Relaxed structures from a DFT study of these cases:
- (cyclopentadienyl)trimethoxohafnium adsorbed on a full inhibitor layer of acetic acid (bound by AcOH + NH2* → C2H3O2* + NH3; 4.3 per nm²) on amorphous Si3N4 with 4.3 NH2 and 4.3 NH per nm²
- the reaction N-H* + HfCp(OMe)3 → N-Hf(C5H5)(OMe)2* + MeOH (HfCp(OMe)3 = (cyclopentadienyl)trimethoxohafnium) at a full inhibitor layer of acetic acid (bound by AcOH + NH2* → C2H3O2* + NH3; 4.3 per nm²) on amorphous Si3N4 with 4.3 NH2 and 4.3 NH per nm²
- the reaction [C2H3O2]* + HfCp(OMe)3 → OMe* + [C2H3O2]Hf(C5H5)(OMe)2 (HfCp(OMe)3 = (cyclopentadienyl)trimethoxohafnium) at a full inhibitor layer of acetic acid (bound by AcOH + NH2* → C2H3O2* + NH3; 4.3 per nm²) on amorphous Si3N4 with 4.3 NH2 and 4.3 NH per nm²
- (cyclopentadienyl)trimethoxohafnium adsorbed on a full inhibitor layer of acetic acid (bound by AcOH + NH2* → C2H3O2* + NH3; 4.3 per nm²), less one molecule per cell, on amorphous Si3N4 with 4.3 NH2 and 4.3 NH per nm²
- the reaction N-H* + HfCp(OMe)3 → N-Hf(C5H5)(OMe)2* + MeOH (HfCp(OMe)3 = (cyclopentadienyl)trimethoxohafnium) at a full inhibitor layer of acetic acid (bound by AcOH + NH2* → C2H3O2* + NH3; 4.3 per nm²), less one molecule per cell, on amorphous Si3N4 with 4.3 NH2 and 4.3 NH per nm²
- the reaction [C2H3O2]* + HfCp(OMe)3 → OMe* + [C2H3O2]Hf(C5H5)(OMe)2 (HfCp(OMe)3 = (cyclopentadienyl)trimethoxohafnium) at a full inhibitor layer of acetic acid (bound by AcOH + NH2* → C2H3O2* + NH3; 4.3 per nm²), less one molecule per cell, on amorphous Si3N4 with 4.3 NH2 and 4.3 NH per nm²

They can include metastable forms and reference structures, such as a clean host or a free molecule. Learned potentials proposed many of the starting structures, and made any amorphous part.

A slab (C18H47HfN41O13Si31), relaxed in r2SCAN+rVV10 with the first 39 atoms held:
151
Lattice="10.7284 0 0 0.5929 10.8538 0 0 0 30" pbc="T T F"
H 2.188 4.547 6
H 5.754 2.33 6.18
H 10.494 4.261 6.169
H 3.997 7.335 6.398
H 6.981 8.052 6.417
H 3.483 2.948 6.589
H 6.258 10.457 6.727
H 5.228 4.859 6.786
Si 1.007 4.577 6.898
H 1.956 8.568 7.009
H 10.335 1.802 7.178
N 3.734 6.919 7.282
Si 5.192 1.868 7.478
N 3.711 2.662 7.536
N 8.811 6.255 7.483
H 2.967 10.382 7.474
N 5.474 0.144 7.553
H 8.732 0.884 7.606
H 11.187 8.916 7.608
N 0.959 6.191 7.706
Si 7.428 7.49 7.714
N 8.138 0.096 7.828
Si 4.791 5.75 7.882
Si 2.231 7.385 7.867
N 10.335 8.554 8.019
N 1.193 3.546 8.275
Si 10.277 6.88 8.401
N 3.258 10.443 8.433
Si 10.619 2.415 8.501
N 6.178 6.616 8.522
Si 6.697 0.455 8.707
N 6.376 2.136 8.839
Si 2.889 3.427 8.774
Si 9.291 9.658 8.783
Si 8.696 4.95 8.914
N 7.897 8.588 8.904
N 9.094 3.269 8.985
N 3.942 4.813 9.137
N 2.371 7.853 9.543
Si 2.254 0.793 9.613
N 0.531 1.138 9.575
Si 3.473 9.264 9.639
Si 7.486 3.039 9.839
N 9.802 5.967 9.793
N 7.278 4.753 9.9
N 3.082 2.259 9.98
N 4.972 8.634 10.006
Si 6.622 8.927 10.017
Si 6.41 6.209 10.213
N 7.114 10.527 10.342
N 9.661 10.481 10.312
Si 3.933 5.09 10.833
N 3.393 10.56 10.806
Si 10.531 0.231 10.912
Si 1.97 7.085 11.119
N 7.025 7.609 11.091
N 5.006 6.296 11.242
N 2.297 5.343 11.265
N 7.761 2.491 11.474
Si 10.043 5.76 11.457
Si 8.443 10.268 11.501
Si 3.667 2.448 11.593
N 4.67 3.786 11.62
Si 4.706 7.957 11.644
N 0.957 9.672 11.684
N 10.505 4.108 11.805
N 0.394 7.046 11.791
N 4.73 1.241 12.151
Si 9.418 2.756 12.242
N 3.037 8.015 12.152
N 10.451 1.358 12.272
Si 1.439 4.227 12.299
Si 4.33 10.707 12.269
N 8.994 8.819 12.391
Si 6.423 1.677 12.486
N 2.201 2.691 12.516
Si 7.944 7.501 12.496
Si 10.675 8.553 12.537
H 4.917 4.088 12.562
N 8.763 6.036 12.565
N 5.188 9.281 12.667
N 7.283 0.259 12.84
Si 2.121 9.348 12.946
H 8.319 5.268 13.054
Si 1.267 1.399 13.186
H 6.041 9.425 13.185
N 2.311 0.008 13.309
H 7.744 0.174 13.739
O 9.057 3.25 13.802
O 6.248 2.628 13.862
O 1.38 4.844 13.89
O 6.985 7.648 13.865
O 3.617 5.046 14.022
N 0.907 8.699 14.001
O 6.58 5.507 14.393
C 6.342 6.683 14.548
C 2.536 5.008 14.562
H 10.671 6.661 14.64
O 0.691 1.746 14.715
H 4.515 7.653 14.949
O 5.48 0.861 15.026
C 5.739 2.04 14.977
C 8.839 2.635 14.973
O 8.557 1.473 15.09
H 8.657 6.048 15.182
C 5.359 7.248 15.515
H 4.316 10.198 15.523
O 10.512 6.839 15.581
O 2.632 2.248 15.712
C 1.472 1.923 15.794
H 5.6 4.008 15.811
H 8.641 7.727 15.783
C 9.106 6.746 15.875
H 9.858 4.172 16.042
C 2.362 5.178 16.033
O 2.343 9.961 16.023
C 5.582 2.971 16.134
C 8.942 3.586 16.121
H 8.096 4.27 16.056
H 5.805 8.085 16.055
O 9.838 9.845 16.104
H 7.857 10.376 16.064
H 5.008 6.473 16.19
Hf 0.751 8.839 16.161
H 2.422 6.243 16.261
H 1.401 4.808 16.374
C 3.676 10.123 16.404
H 3.176 4.671 16.546
H 4.653 2.718 16.639
H 6.407 2.78 16.824
C 8.664 10.197 16.778
H 9.004 6.374 16.892
H 3.225 0.197 16.971
H 10.525 1.231 16.952
H 4.019 9.287 17.028
C 0.746 1.743 17.093
H 8.902 3.044 17.061
H 8.209 0.268 17.348
H 0.578 2.725 17.542
H 8.352 9.408 17.474
H 1.387 1.182 17.769
H 0.583 6.114 17.918
H 2.956 7.388 18.047
C 0.735 7.154 18.156
C 1.982 7.827 18.198
C 10.457 8.076 18.487
H 9.4 7.871 18.55
C 1.729 9.159 18.61
H 2.475 9.928 18.728
C 11.076 9.318 18.768
H 10.567 10.233 19.03

A slab (C10H33N41O10Si31), relaxed in r2SCAN+rVV10 with the first 39 atoms held:
125
Lattice="10.7284 0 0 0.5929 10.8538 0 0 0 25" pbc="T T F"
H 2.188 4.547 6
H 5.754 2.33 6.18
H 10.494 4.261 6.169
H 3.997 7.335 6.398
H 6.981 8.052 6.418
H 3.483 2.948 6.589
H 6.258 10.457 6.727
H 5.228 4.859 6.786
Si 1.007 4.577 6.898
H 1.956 8.568 7.009
H 10.335 1.802 7.179
N 3.734 6.919 7.282
Si 5.192 1.868 7.478
N 3.711 2.662 7.536
N 8.811 6.255 7.483
H 2.967 10.382 7.474
N 5.474 0.144 7.553
H 8.732 0.884 7.606
H 11.187 8.916 7.608
N 0.959 6.191 7.706
Si 7.428 7.49 7.714
N 8.138 0.096 7.828
Si 4.791 5.75 7.882
Si 2.231 7.385 7.867
N 10.335 8.554 8.019
N 1.193 3.546 8.275
Si 10.277 6.88 8.401
N 3.258 10.443 8.433
Si 10.619 2.415 8.501
N 6.178 6.616 8.522
Si 6.697 0.455 8.707
N 6.376 2.136 8.839
Si 2.889 3.427 8.774
Si 9.291 9.658 8.783
Si 8.696 4.95 8.914
N 7.897 8.588 8.904
N 9.094 3.269 8.985
N 3.942 4.813 9.137
N 2.371 7.853 9.543
Si 2.261 0.793 9.616
N 0.54 1.148 9.575
Si 3.48 9.26 9.636
Si 7.49 3.038 9.842
N 9.795 5.962 9.792
N 7.271 4.747 9.885
N 3.081 2.263 9.986
N 4.975 8.628 10.001
Si 6.626 8.925 10.021
Si 6.414 6.202 10.216
N 7.103 10.53 10.338
N 9.645 10.526 10.305
Si 3.935 5.083 10.831
N 3.41 10.557 10.809
Si 10.519 0.266 10.9
Si 1.979 7.064 11.102
N 7.009 7.609 11.103
N 5.008 6.286 11.24
N 2.304 5.331 11.274
N 7.767 2.501 11.484
Si 10.035 5.746 11.457
Si 8.427 10.299 11.497
Si 3.667 2.452 11.598
N 4.665 3.791 11.637
Si 4.729 7.946 11.636
N 0.965 9.687 11.613
N 0.395 7.043 11.744
N 10.51 4.106 11.836
N 4.744 1.253 12.144
N 3.046 8.002 12.132
N 10.461 1.359 12.289
Si 9.415 2.761 12.282
Si 1.446 4.233 12.335
N 8.991 8.832 12.319
Si 4.365 10.71 12.265
Si 10.66 8.558 12.418
Si 6.432 1.702 12.5
N 2.218 2.696 12.545
N 8.716 6.012 12.516
Si 7.953 7.504 12.498
H 4.889 4.1 12.582
N 5.211 9.278 12.645
Si 2.145 9.362 12.84
N 7.279 0.276 12.856
Si 1.276 1.396 13.2
H 8.591 5.403 13.318
H 5.995 9.358 13.273
N 2.921 10.848 13.305
H 7.771 0.222 13.744
O 6.254 2.665 13.866
O 9.051 3.169 13.852
O 1.348 4.951 13.866
O 7.063 7.705 13.894
N 0.875 8.782 13.87
O 3.566 5.11 14.192
C 2.43 5.294 14.577
H 0.976 8.065 14.574
O 0.838 1.814 14.733
C 6.7 6.862 14.882
O 5.212 1.023 15.012
C 5.609 2.164 14.958
C 8.94 2.539 15.043
O 7.207 5.779 15.037
H 4.735 7.585 15.097
O 8.628 1.38 15.161
H 5.648 4.17 15.73
C 5.617 7.451 15.727
H 2.806 0.151 15.9
C 1.584 1.855 15.874
C 2.101 5.954 15.883
H 2.54 6.953 15.896
H 10.222 3.894 16.041
C 5.475 3.153 16.068
H 1.029 6.01 16.055
H 5.916 8.44 16.078
C 9.227 3.466 16.176
H 8.508 4.286 16.154
H 1.712 10.664 16.284
C 1.931 0.519 16.443
O 1.88 2.913 16.365
H 4.488 3.044 16.517
H 5.383 6.792 16.558
H 2.565 5.377 16.682
H 6.22 2.896 16.826
H 9.172 2.929 17.119
H 2.18 0.622 17.496

A slab (C18H47HfN41O13Si31), relaxed in r2SCAN+rVV10 with the first 39 atoms held:
151
Lattice="10.7284 0 0 0.5929 10.8538 0 0 0 30" pbc="T T F"
H 2.188 4.547 6
H 5.754 2.33 6.18
H 10.494 4.261 6.169
H 3.997 7.335 6.398
H 6.981 8.052 6.417
H 3.483 2.948 6.589
H 6.258 10.457 6.727
H 5.228 4.859 6.786
Si 1.007 4.577 6.898
H 1.956 8.568 7.009
H 10.335 1.802 7.178
N 3.734 6.919 7.282
Si 5.192 1.868 7.478
N 3.711 2.662 7.536
N 8.811 6.255 7.483
H 2.967 10.382 7.474
N 5.474 0.144 7.553
H 8.732 0.884 7.606
H 11.187 8.916 7.608
N 0.959 6.191 7.706
Si 7.428 7.49 7.714
N 8.138 0.096 7.828
Si 4.791 5.75 7.882
Si 2.231 7.385 7.867
N 10.335 8.554 8.019
N 1.193 3.546 8.275
Si 10.277 6.88 8.401
N 3.258 10.443 8.433
Si 10.619 2.415 8.501
N 6.178 6.616 8.522
Si 6.697 0.455 8.707
N 6.376 2.136 8.839
Si 2.889 3.427 8.774
Si 9.291 9.658 8.783
Si 8.696 4.95 8.914
N 7.897 8.588 8.904
N 9.094 3.269 8.985
N 3.942 4.813 9.137
N 2.371 7.853 9.543
Si 2.262 0.796 9.608
N 0.548 1.157 9.582
Si 3.477 9.257 9.64
Si 7.484 3.046 9.828
N 9.812 5.96 9.776
N 7.262 4.75 9.861
N 3.099 2.257 9.981
N 4.985 8.656 9.981
Si 6.636 8.929 10.029
Si 6.43 6.221 10.25
N 7.097 10.549 10.322
N 9.65 10.57 10.276
Si 3.93 5.078 10.821
N 3.386 10.564 10.814
Si 10.526 0.251 10.894
Si 1.985 7.081 11.133
N 4.991 6.274 11.214
N 6.89 7.688 11.24
N 2.307 5.337 11.302
Si 9.995 5.755 11.436
Si 8.43 10.288 11.444
N 7.757 2.493 11.477
Si 3.655 2.451 11.6
N 4.657 3.785 11.643
Si 4.86 7.954 11.62
N 0.941 9.662 11.619
N 10.488 4.109 11.823
N 0.386 7.018 11.807
N 3.098 8.017 12.14
N 4.72 1.255 12.198
Si 9.412 2.754 12.241
N 8.961 8.817 12.166
N 10.448 1.351 12.29
Si 1.422 4.229 12.312
N 8.53 5.899 12.309
Si 4.324 10.711 12.272
Si 6.428 1.675 12.471
N 2.186 2.688 12.509
Si 10.613 8.545 12.467
H 4.876 4.097 12.586
Si 8.008 7.484 12.732
N 5.209 9.317 12.7
N 7.252 0.235 12.825
Si 2.14 9.349 12.823
H 6.166 9.614 12.885
H 8.511 5.252 13.089
Si 1.265 1.396 13.187
N 2.893 10.849 13.318
H 7.737 0.144 13.71
O 6.546 7.214 13.743
O 9.058 3.185 13.839
O 6.303 2.642 13.863
O 1.303 4.887 13.885
N 0.881 8.804 13.886
O 8.986 7.612 14.201
H 4.059 7.246 14.334
O 3.472 4.639 14.407
H 0.963 8.067 14.571
O 0.885 1.909 14.722
C 2.344 4.969 14.71
H 9.545 5.687 14.738
C 6.042 7.844 14.731
O 8.794 1.308 15.05
C 5.886 2.173 15.047
C 8.998 2.498 14.982
C 9.139 6.616 15.158
C 4.712 7.374 15.199
O 5.681 0.999 15.279
O 6.646 8.793 15.31
H 6.138 4.199 15.739
H 4.823 6.39 15.659
H 8.189 6.375 15.671
H 1.177 10.418 15.726
H 1.973 6.65 15.948
H 9.845 6.959 15.925
H 4.277 8.07 15.913
C 1.252 1.588 15.978
C 1.99 5.561 16.045
H 2.897 10.614 16.005
C 5.701 3.258 16.068
H 10.183 3.845 16.095
H 9.527 9.701 16.08
H 4.628 3.411 16.195
C 9.203 3.376 16.179
H 8.451 4.165 16.196
C 1.318 0.129 16.3
H 1.008 5.232 16.374
O 1.469 2.47 16.776
H 2.74 5.288 16.783
H 6.12 2.937 17.022
H 7.823 1.034 17.107
H 9.166 2.79 17.093
C 9.116 9.79 17.077
H 3.774 1.353 17.338
Hf 6.689 9.329 17.321
H 1.781 10.845 17.371
C 7.929 0.1 17.63
O 5.201 10.399 17.832
O 6.146 7.599 17.943
H 9.349 7.741 17.926
C 9.015 8.761 18.043
C 4.051 0.771 18.217
H 5.661 5.633 18.231
H 7.399 5.99 18.272
C 6.407 6.369 18.548
H 3.154 0.605 18.82
H 4.767 1.353 18.81
C 8.06 10.642 18.93
C 8.358 9.284 19.184
H 6.948 0.458 19.599
H 6.359 6.455 19.638
H 8.109 8.733 20.079

A slab (C9H33N41O9Si31), relaxed in r2SCAN+rVV10 with the first 39 atoms held:
123
Lattice="10.7284 0 0 0.5929 10.8538 0 0 0 30" pbc="T T F"
H 2.188 4.547 6
H 5.754 2.33 6.18
H 10.494 4.261 6.169
H 3.997 7.335 6.398
H 6.981 8.052 6.417
H 3.483 2.948 6.589
H 6.258 10.457 6.727
H 5.228 4.859 6.786
Si 1.007 4.577 6.898
H 1.956 8.568 7.009
H 10.335 1.802 7.178
N 3.734 6.919 7.282
Si 5.192 1.868 7.478
N 3.711 2.662 7.536
N 8.811 6.255 7.483
H 2.967 10.382 7.474
N 5.474 0.144 7.553
H 8.732 0.884 7.606
H 11.187 8.916 7.608
N 0.959 6.191 7.706
Si 7.428 7.49 7.714
N 8.138 0.096 7.828
Si 4.791 5.75 7.882
Si 2.231 7.385 7.867
N 10.335 8.554 8.019
N 1.193 3.546 8.275
Si 10.277 6.88 8.401
N 3.258 10.443 8.433
Si 10.619 2.415 8.501
N 6.178 6.616 8.522
Si 6.697 0.455 8.707
N 6.376 2.136 8.839
Si 2.889 3.427 8.774
Si 9.291 9.658 8.783
Si 8.696 4.95 8.914
N 7.897 8.588 8.904
N 9.094 3.269 8.985
N 3.942 4.813 9.137
N 2.371 7.853 9.543
Si 2.263 0.791 9.62
N 0.541 1.149 9.578
Si 3.485 9.259 9.635
Si 7.489 3.04 9.837
N 9.795 5.964 9.788
N 7.27 4.746 9.881
N 3.083 2.261 9.986
N 4.98 8.627 10.004
Si 6.634 8.92 10.033
Si 6.421 6.205 10.217
N 7.105 10.531 10.343
N 9.644 10.523 10.309
Si 3.933 5.086 10.828
N 3.421 10.555 10.812
Si 10.516 0.267 10.902
Si 1.973 7.067 11.102
N 7.025 7.599 11.104
N 5.009 6.285 11.238
N 2.302 5.334 11.275
Si 10.026 5.756 11.45
N 7.764 2.505 11.478
Si 8.427 10.298 11.509
Si 3.665 2.45 11.599
N 4.661 3.792 11.635
Si 4.723 7.943 11.632
N 0.965 9.69 11.617
N 0.389 7.049 11.746
N 10.505 4.11 11.819
N 3.044 7.998 12.134
N 4.748 1.259 12.158
N 10.457 1.363 12.292
Si 9.414 2.766 12.268
Si 1.437 4.231 12.322
N 8.984 8.838 12.341
Si 4.381 10.705 12.269
Si 10.654 8.564 12.426
Si 6.438 1.713 12.503
N 2.212 2.697 12.539
N 8.701 6.007 12.506
Si 7.93 7.513 12.541
H 4.874 4.101 12.581
N 5.234 9.27 12.635
Si 2.148 9.363 12.84
N 7.301 0.303 12.862
Si 1.277 1.395 13.2
H 8.689 5.396 13.313
N 2.927 10.849 13.305
H 5.928 9.266 13.371
H 7.722 0.171 13.774
O 9.038 3.223 13.827
O 6.257 2.7 13.861
O 1.317 4.952 13.857
N 0.88 8.787 13.872
O 7.134 7.659 13.96
H 6.507 5.665 14.149
O 3.53 5.048 14.194
H 5.227 6.88 14.259
C 6.27 6.672 14.513
C 2.398 5.28 14.569
H 0.984 8.08 14.585
O 0.832 1.835 14.726
O 5.243 1.059 15.033
C 5.615 2.205 14.958
C 8.909 2.654 15.045
O 8.626 1.498 15.224
H 5.185 4.19 15.626
H 6.376 6.695 15.599
H 2.905 0.276 15.872
C 1.522 1.863 15.9
C 2.092 5.966 15.865
H 2.709 6.862 15.949
C 5.456 3.221 16.041
H 8.562 4.557 15.951
H 1.036 6.209 15.962
C 9.158 3.659 16.126
H 10.212 3.945 16.087
H 1.842 10.618 16.185
C 1.986 0.537 16.403
O 1.683 2.91 16.473
H 6.407 3.316 16.569
H 4.696 2.883 16.742
H 2.368 5.287 16.673
H 8.932 3.231 17.099
H 2.194 0.607 17.468

A molecule (C9H14HfO4), relaxed in r2SCAN+rVV10:
28
C9H14HfO4
C -2.177 1.127 -2.903
C -1.284 0.739 -1.771
O -1.435 1.236 -0.613
O -0.337 -0.089 -1.951
H -3.066 1.634 -2.54
H -2.438 0.247 -3.488
H -1.625 1.802 -3.561
Hf 0.364 0.137 0.161
C -1.248 -0.918 1.786
C -1.328 -1.69 0.604
C -0.082 -2.329 0.408
C 0.776 -1.94 1.462
C 0.053 -1.067 2.315
H -2.029 -0.288 2.184
H -2.184 -1.761 -0.049
H 0.183 -2.962 -0.425
H 1.808 -2.232 1.583
H 0.441 -0.579 3.196
C 0.165 2.66 2.086
O 0.694 1.724 1.197
H -0.07 2.196 3.052
H 0.889 3.462 2.262
H -0.752 3.105 1.686
C 2.962 -0.87 -1.363
O 2.134 -0.081 -0.565
H 3.134 -1.851 -0.903
H 3.933 -0.382 -1.494
H 2.519 -1.027 -2.353

A molecule (C9H14HfO4), relaxed in r2SCAN+rVV10:
28
C9H14HfO4
C -2.935 0.625 -2.315
C -1.742 0.478 -1.43
O -1.76 0.892 -0.231
O -0.688 -0.091 -1.854
H -3.494 -0.313 -2.294
H -2.623 0.8 -3.342
H -3.583 1.422 -1.959
Hf 0.36 0.218 0.093
C -0.677 -1.254 1.86
C -0.727 -1.996 0.657
C 0.599 -2.284 0.259
C 1.472 -1.703 1.208
C 0.682 -1.068 2.199
H -1.527 -0.857 2.395
H -1.622 -2.277 0.122
H 0.893 -2.81 -0.637
H 2.55 -1.717 1.171
H 1.055 -0.514 3.047
C -0.023 2.602 2.161
O 0.533 1.815 1.152
H 0.507 3.557 2.227
H -1.081 2.806 1.961
H 0.053 2.103 3.136
C 2.782 -0.106 -1.95
O 1.953 0.428 -0.965
H 3.578 0.604 -2.197
H 2.216 -0.321 -2.863
H 3.251 -1.038 -1.608

A slab (C16H46HfN42O11Si31), relaxed in r2SCAN+rVV10 with the first 39 atoms held:
147
Lattice="10.7284 0 0 0.5929 10.8538 0 0 0 27.5" pbc="T T F"
H 2.188 4.547 6
H 5.754 2.33 6.18
H 10.494 4.261 6.169
H 3.997 7.335 6.398
H 6.981 8.052 6.417
H 3.483 2.948 6.589
H 6.258 10.457 6.727
H 5.228 4.859 6.786
Si 1.007 4.577 6.898
H 1.956 8.568 7.009
H 10.335 1.802 7.178
N 3.734 6.919 7.282
Si 5.192 1.868 7.478
N 3.711 2.662 7.536
N 8.811 6.255 7.483
H 2.967 10.382 7.474
N 5.474 0.144 7.553
H 8.732 0.884 7.605
H 11.187 8.916 7.608
N 0.959 6.191 7.706
Si 7.428 7.49 7.714
N 8.138 0.096 7.828
Si 4.791 5.75 7.882
Si 2.231 7.385 7.867
N 10.335 8.554 8.019
N 1.193 3.546 8.275
Si 10.277 6.88 8.401
N 3.258 10.443 8.433
Si 10.619 2.415 8.501
N 6.178 6.616 8.522
Si 6.697 0.455 8.707
N 6.376 2.136 8.839
Si 2.889 3.427 8.774
Si 9.291 9.658 8.783
Si 8.696 4.95 8.914
N 7.897 8.588 8.904
N 9.094 3.269 8.985
N 3.942 4.813 9.137
N 2.371 7.853 9.543
Si 2.26 0.796 9.614
N 0.538 1.138 9.561
Si 3.482 9.261 9.636
Si 7.495 3.032 9.833
N 9.799 5.96 9.785
N 7.271 4.74 9.885
N 3.079 2.266 9.997
N 4.979 8.641 10.028
Si 6.638 8.918 10.037
Si 6.423 6.199 10.213
N 7.105 10.53 10.345
N 9.644 10.509 10.317
Si 3.934 5.094 10.828
N 3.413 10.562 10.809
Si 10.522 0.262 10.897
Si 1.963 7.075 11.107
N 7.046 7.587 11.082
N 5.011 6.292 11.238
N 2.308 5.346 11.288
Si 10.029 5.747 11.448
N 7.768 2.457 11.451
Si 8.426 10.319 11.517
Si 3.666 2.457 11.613
N 4.66 3.798 11.635
Si 4.7 7.943 11.641
N 0.957 9.679 11.617
N 11.105 7.054 11.74
N 10.525 4.108 11.803
N 3.032 7.999 12.149
N 4.74 1.263 12.194
N 10.482 1.361 12.265
Si 9.417 2.778 12.302
Si 1.44 4.236 12.318
Si 4.369 10.709 12.258
Si 10.634 8.562 12.431
N 8.95 8.844 12.381
Si 6.446 1.725 12.482
N 8.716 6.001 12.509
Si 7.929 7.48 12.51
N 2.225 2.708 12.568
H 4.923 4.104 12.568
N 5.266 9.287 12.608
N 7.382 0.374 12.888
Si 2.13 9.365 12.851
Si 1.273 1.397 13.193
H 8.617 5.328 13.268
N 2.928 10.845 13.312
H 5.6 9.167 13.554
O 6.282 2.782 13.784
H 7.889 10.726 13.762
N 9.018 3.288 13.888
O 1.284 4.912 13.872
O 6.928 7.529 13.86
N 0.855 8.798 13.871
O 3.468 5.191 14.312
H 9.829 3.572 14.426
H 8.464 2.673 14.464
H 0.944 8.163 14.649
O 0.726 1.812 14.7
C 2.305 5.282 14.654
H 9.601 0.284 14.862
C 5.958 2.313 15.011
C 7.092 6.977 15.085
O 5.703 1.149 15.216
H 3.239 2.728 15.224
O 8.108 6.425 15.431
H 5.008 6.717 15.412
H 9.187 8.715 15.393
H 3.087 1.023 15.585
H 3.129 8.965 15.573
C 9.002 0.026 15.721
H 5.206 4.136 15.779
C 2.792 2.014 15.923
C 1.313 2.162 15.868
H 0.929 6.342 15.922
C 5.867 7.159 15.924
C 5.976 3.403 16.034
H 6.935 3.927 15.995
C 1.848 5.759 15.997
H 5.672 8.228 16.044
C 9.06 9.599 15.999
H 2.631 6.327 16.491
H 1.601 4.88 16.602
C 3.021 9.375 16.589
O 1.845 10.112 16.709
C 8.658 0.885 16.795
O 0.625 2.602 16.757
H 3.9 10.006 16.781
H 8.975 1.913 16.904
H 3.153 2.203 16.93
H 6.008 6.699 16.899
H 5.8 2.991 17.024
C 8.375 9.671 17.239
H 3.048 8.536 17.299
C 7.898 0.135 17.726
H 9.56 6.733 17.709
H 7.89 8.846 17.742
Hf 10.873 10.044 17.677
O 10.885 8.214 18.279
C 10.239 6.999 18.528
H 10.976 6.196 18.636
H 7.514 0.498 18.668
O 10.597 0.227 19.268
H 9.662 7.052 19.459
H 0.496 2.127 19.721
H 9.47 1.883 19.766
C 10.438 1.413 19.984
H 10.488 1.214 21.059

A slab (C16H46HfN42O11Si31), relaxed in r2SCAN+rVV10 with the first 39 atoms held:
147
Lattice="10.7284 0 0 0.5929 10.8538 0 0 0 27.5" pbc="T T F"
H 2.188 4.547 6
H 5.754 2.33 6.18
H 10.494 4.261 6.169
H 3.997 7.335 6.398
H 6.981 8.052 6.417
H 3.483 2.948 6.589
H 6.258 10.457 6.727
H 5.228 4.859 6.786
Si 1.007 4.577 6.898
H 1.956 8.568 7.009
H 10.335 1.802 7.178
N 3.734 6.919 7.282
Si 5.192 1.868 7.478
N 3.711 2.662 7.536
N 8.811 6.255 7.483
H 2.967 10.382 7.474
N 5.474 0.144 7.553
H 8.732 0.884 7.605
H 11.187 8.916 7.608
N 0.959 6.191 7.706
Si 7.428 7.49 7.714
N 8.138 0.096 7.828
Si 4.791 5.75 7.882
Si 2.231 7.385 7.867
N 10.335 8.554 8.019
N 1.193 3.546 8.275
Si 10.277 6.88 8.401
N 3.258 10.443 8.433
Si 10.619 2.415 8.501
N 6.178 6.616 8.522
Si 6.697 0.455 8.707
N 6.376 2.136 8.839
Si 2.889 3.427 8.774
Si 9.291 9.658 8.783
Si 8.696 4.95 8.914
N 7.897 8.588 8.904
N 9.094 3.269 8.985
N 3.942 4.813 9.137
N 2.371 7.853 9.543
Si 2.259 0.796 9.615
N 0.539 1.145 9.572
Si 3.477 9.261 9.636
Si 7.49 3.033 9.84
N 9.798 5.961 9.785
N 7.273 4.742 9.892
N 3.088 2.261 9.988
N 4.976 8.641 10.023
Si 6.634 8.918 10.032
Si 6.421 6.2 10.213
N 7.106 10.528 10.34
N 9.647 10.52 10.314
Si 3.935 5.09 10.831
N 3.407 10.561 10.81
Si 10.521 0.271 10.909
Si 1.965 7.071 11.105
N 7.043 7.589 11.08
N 5.012 6.291 11.241
N 2.305 5.342 11.274
Si 10.036 5.748 11.447
N 7.751 2.466 11.472
Si 8.43 10.315 11.504
Si 3.665 2.452 11.605
N 4.662 3.794 11.638
Si 4.697 7.945 11.634
N 0.954 9.684 11.622
N 11.107 7.056 11.736
N 10.525 4.105 11.791
N 3.032 7.998 12.143
N 4.738 1.254 12.18
N 10.469 1.37 12.285
Si 9.407 2.792 12.311
Si 1.44 4.23 12.308
Si 4.36 10.708 12.261
Si 10.639 8.561 12.438
N 8.955 8.845 12.372
Si 6.439 1.705 12.491
N 2.22 2.696 12.544
N 8.732 6.021 12.518
Si 7.93 7.49 12.505
H 4.886 4.103 12.582
N 5.261 9.286 12.606
N 7.389 0.36 12.884
Si 2.13 9.361 12.853
Si 1.272 1.405 13.208
H 8.535 5.327 13.233
N 2.92 10.843 13.318
H 5.605 9.177 13.549
H 7.794 10.662 13.709
O 6.229 2.677 13.866
N 9.004 3.252 13.896
O 1.297 4.872 13.87
O 6.991 7.607 13.894
N 0.867 8.783 13.871
O 3.505 5.063 14.204
H 8.069 3.284 14.267
H 9.658 3.804 14.43
H 9.382 0.588 14.555
O 0.935 1.91 14.748
C 2.374 5.042 14.653
H 0.931 8.192 14.69
C 6.66 6.715 14.858
C 5.748 2.103 15.001
O 7.196 5.642 14.979
O 5.595 0.906 15.103
H 4.629 7.22 15.151
C 9.839 0.532 15.544
H 9.611 6.777 15.529
H 9.24 8.514 15.557
H 10.988 10.444 15.58
C 10.784 1.667 15.745
H 4.762 3.849 15.664
C 5.559 7.237 15.728
H 3.014 0.027 15.82
H 5.75 8.271 16.02
C 5.454 3.104 16.063
C 2.023 5.168 16.093
H 1.267 5.942 16.236
C 9.59 7.67 16.166
H 9.075 0.553 16.318
H 6.367 3.646 16.318
H 1.579 4.222 16.421
H 5.436 6.605 16.603
O 10.834 2.351 16.739
H 2.904 5.404 16.683
O 10.862 7.928 16.683
H 5.04 2.605 16.935
C 3.493 10.715 16.893
H 8.86 7.489 16.965
O 2.595 9.665 17.128
H 2.538 0.79 17.35
H 4.478 10.48 17.312
Hf 1.282 8.645 18.087
H 9.102 9.887 18.262
H 10.523 0.801 18.47
O 2.249 7.098 18.717
C 9.948 9.811 18.929
C 11.007 10.74 19.037
H 1.826 5.132 19.149
H 3.486 5.659 19.491
C 2.435 5.969 19.51
C 10.2 8.742 19.825
H 9.582 7.866 19.961
C 1.191 10.242 20.001
H 2.113 10.717 20.301
C 0.688 9.014 20.492
H 2.161 6.164 20.554
H 1.166 8.381 21.224
